Relaxed surfaces of Sb3Sn4Ba7O21 (R-3m)

Miller indices refer to the conventional cell with roughly a = 5.9 Å, c = 50.5 Å. A slab's termination, or an adsorbate's site, needn't be the most stable one. Unless it was free, the lattice is the bulk crystal's, which may come from another functional.

A (0001) slab (14 Ba, 42 O, 6 Sb and 8 Sn atoms), relaxed in r2SCAN+rVV10 with the first 32 atoms held:
70
Lattice="5.8937 0 0 0 10.2082 0 0 0 32.6434" pbc="T T F"
Sn 2.947 1.701 12.718
Sn 0 6.805 12.718
O 1.463 0.845 13.926
O 4.431 0.845 13.926
Ba 0 3.403 13.935
O 2.947 3.415 13.926
O 1.484 5.949 13.926
O 4.41 5.949 13.926
O 0 8.519 13.926
Ba 2.947 8.507 13.935
Sb 0 0 15.13
Sb 2.947 5.104 15.13
O 0 1.698 16.314
Ba 2.947 1.701 16.345
O 1.476 4.255 16.314
O 4.417 4.255 16.314
Ba 0 6.805 16.345
O 2.947 6.802 16.314
O 1.471 9.359 16.314
O 4.423 9.359 16.314
Sn 0 3.403 17.547
Sn 2.947 8.507 17.547
Ba 0 0 18.731
O 2.947 0 18.731
O 1.473 2.552 18.731
O 4.42 2.552 18.731
O 0 5.104 18.731
Ba 2.947 5.104 18.731
O 1.473 7.656 18.731
O 4.42 7.656 18.731
Sn 2.947 1.701 19.915
Sn 0 6.805 19.915
Sn 0 10.197 8.068
Ba 0 6.532 9.142
Ba 2.947 2.023 9.171
O 0 1.673 9.266
O 1.426 4.182 9.342
O 4.468 4.182 9.342
O 2.947 6.932 9.284
O 1.481 9.444 9.283
O 4.413 9.444 9.283
Sb 0 3.378 10.335
Sb 2.947 8.536 10.29
Ba 2.947 5.169 11.353
O 2.947 10.149 11.55
O 1.422 2.52 11.56
O 4.472 2.52 11.56
O 0 5.064 11.585
O 1.487 7.709 11.551
O 4.407 7.709 11.551
Ba 0 10.182 11.558
O 1.427 0.888 21.087
O 4.466 0.888 21.087
Ba 0 3.429 21.076
O 2.947 3.456 21.095
O 1.483 5.904 21.098
O 4.411 5.904 21.098
O 0 8.543 21.063
Ba 2.947 8.442 21.278
Sb 0 0.026 22.306
Sb 2.947 5.074 22.349
O 1.426 9.431 23.296
O 4.468 9.431 23.296
O 0 1.728 23.373
O 1.484 4.166 23.357
O 4.41 4.166 23.357
O 2.947 6.677 23.355
Ba 2.947 1.382 23.466
Ba 0 7.077 23.492
Sn 0 3.413 24.567

A (0001) slab (7 Ba, 21 O, 3 Sb and 4 Sn atoms), relaxed in r2SCAN+rVV10 with the first 15 atoms held:
35
Lattice="5.8937 0 0 -2.9468 5.1041 0 0 0 31.4409" pbc="T T F"
Sb 2.947 1.701 12.685
O 1.484 0.857 13.889
O 4.41 0.857 13.889
Ba 0 3.403 13.88
O 2.947 3.391 13.889
Sn 0 0 15.096
O 0 1.714 16.316
Ba 2.947 1.701 16.298
O -1.462 4.247 16.316
O 1.462 4.247 16.316
Sb 0 3.403 17.505
Ba 0 0 18.713
O -1.462 2.559 18.695
O 1.462 2.559 18.695
O 0 5.091 18.695
Sn 0 0 7.902
O 0 1.654 9.138
O -1.515 4.277 9.138
O 1.515 4.277 9.138
Ba 2.947 1.701 9.243
Sn 0 3.403 10.194
Ba 0 0 11.497
O 2.947 0.01 11.469
O 1.482 2.547 11.469
O 4.412 2.547 11.469
Sn 2.947 1.701 19.991
O 1.429 0.825 20.983
O 4.465 0.825 20.983
O 2.947 3.455 20.983
Ba 0 3.403 21.356
Sb 0 0 22.366
O 0 1.666 23.287
O -1.504 4.271 23.287
O 1.504 4.271 23.287
Ba 2.947 1.701 23.584

A (1 0 -1 10) slab (21 Ba, 63 O, 9 Sb and 12 Sn atoms), relaxed in r2SCAN+rVV10:
105
Lattice="5.8937 0 0 0 23.9408 0 0 0 26.5728" pbc="T T F"
O 0.031 16.176 7.684
O 0.024 2.149 8.294
Ba 2.977 2.529 8.423
Sn 0.028 14.414 8.371
Sb 2.975 11.548 8.626
O 1.549 13.265 8.731
O 4.401 13.265 8.731
O 2.976 23.594 8.846
Ba 0.028 23.582 8.857
O 1.454 10.193 9.188
O 4.495 10.192 9.187
O 0.028 20.713 9.278
Sn 0.028 8.782 9.375
Ba 2.975 20.625 9.395
Sb 2.975 5.946 9.564
O 1.448 7.366 9.685
O 4.502 7.366 9.686
Ba 0.028 17.825 9.65
O 2.975 17.817 9.805
O 1.563 4.205 10.046
O 4.387 4.206 10.046
Sn 0.028 2.908 10.137
Ba 2.975 14.925 10.286
O 0.028 15.071 10.376
O 1.536 1.359 10.595
O 4.413 1.359 10.597
Ba 0.028 11.973 10.744
O 2.975 11.963 10.739
Sb 2.975 23.919 10.779
O 1.547 22.503 11.04
O 4.403 22.503 11.041
Ba 2.975 9.097 11.22
Sn 0.028 21.008 11.265
O 0.028 9.153 11.388
Ba 0.028 6.091 11.633
O 1.525 19.617 11.562
O 4.425 19.616 11.561
O 2.974 6.134 11.673
Sn 2.975 18.131 11.767
O 1.46 16.685 12.117
O 4.489 16.685 12.117
Ba 2.975 3.303 12.201
O 0.028 3.245 12.281
Sb 0.028 15.275 12.343
O 1.484 13.844 12.537
O 4.466 13.845 12.537
O 2.974 0.311 12.76
Ba 0.028 0.355 12.798
Sn 2.975 12.325 12.809
O 1.466 10.873 13.078
O 4.484 10.873 13.078
Sb 0.028 9.432 13.286
O 0.027 21.402 13.286
Ba 2.975 21.402 13.286
O 1.466 7.991 13.495
O 4.484 7.991 13.495
Sn 2.975 6.539 13.764
Ba 0.028 18.509 13.775
O 2.974 18.553 13.813
O 1.484 5.019 14.036
O 4.466 5.019 14.036
Sb 0.028 3.589 14.229
O 0.028 15.619 14.292
Ba 2.975 15.561 14.372
O 1.46 2.178 14.456
O 4.489 2.178 14.455
Sn 2.975 0.732 14.805
O 2.974 12.73 14.9
Ba 0.028 12.773 14.94
O 1.525 23.188 15.011
O 4.425 23.188 15.011
O 0.028 9.71 15.184
Sn 0.028 21.797 15.308
Ba 2.975 9.767 15.353
O 1.547 20.302 15.532
O 4.403 20.302 15.532
Ba 0.028 6.891 15.829
O 2.975 6.901 15.834
Sb 2.975 18.885 15.794
O 1.536 17.505 15.978
O 4.413 17.505 15.976
O 0.028 3.792 16.197
Ba 2.975 3.939 16.287
Sn 0.028 15.956 16.436
O 1.563 14.659 16.527
O 4.387 14.658 16.526
O 2.975 1.047 16.768
Ba 0.028 1.038 16.923
O 1.448 11.498 16.887
O 4.502 11.498 16.887
Sb 2.975 12.918 17.009
Sn 0.028 10.082 17.198
Ba 2.975 22.179 17.178
O 0.028 22.092 17.295
O 1.454 8.671 17.385
O 4.495 8.672 17.386
Ba 0.028 19.223 17.716
O 2.976 19.211 17.727
O 1.549 5.599 17.841
O 4.401 5.599 17.841
Sb 2.975 7.316 17.947
Sn 0.028 4.449 18.202
Ba 2.977 16.335 18.15
O 0.024 16.715 18.279
O 0.031 2.688 18.888
